Relaxed surfaces of SiAsS (P-1)

Miller indices refer to the conventional cell with roughly a = 4.5 Å, b = 5.9 Å, c = 6.7 Å, alpha = 67.6°, beta = 80.7°, gamma = 90.0°. A slab's termination, or an adsorbate's site, needn't be the most stable one. Unless it was free, the lattice is the bulk crystal's, which may come from another functional.

A (001) slab (6 As, 6 S and 6 Si atoms), relaxed in r2SCAN+D4:
18
Lattice="4.4145 0 0 0.0089 5.8395 0 0 0 27.5209" pbc="T T F"
S 4.19 4.147 6.912
As 2.156 1.22 7.269
Si 0.631 2.745 8.299
Si 0.635 5.541 8.305
As 3.513 1.228 9.338
S 1.506 4.138 9.686
S 0.969 0.801 12.383
As 3.38 3.707 12.722
Si 1.846 2.198 13.767
Si 1.852 5.23 13.754
As 0.319 3.721 14.799
S 2.72 0.788 15.137
S 2.192 3.29 17.835
As 0.177 0.361 18.183
Si 3.063 1.888 19.216
Si 3.067 4.684 19.222
As 1.533 0.369 20.252
S 3.923 3.282 20.609
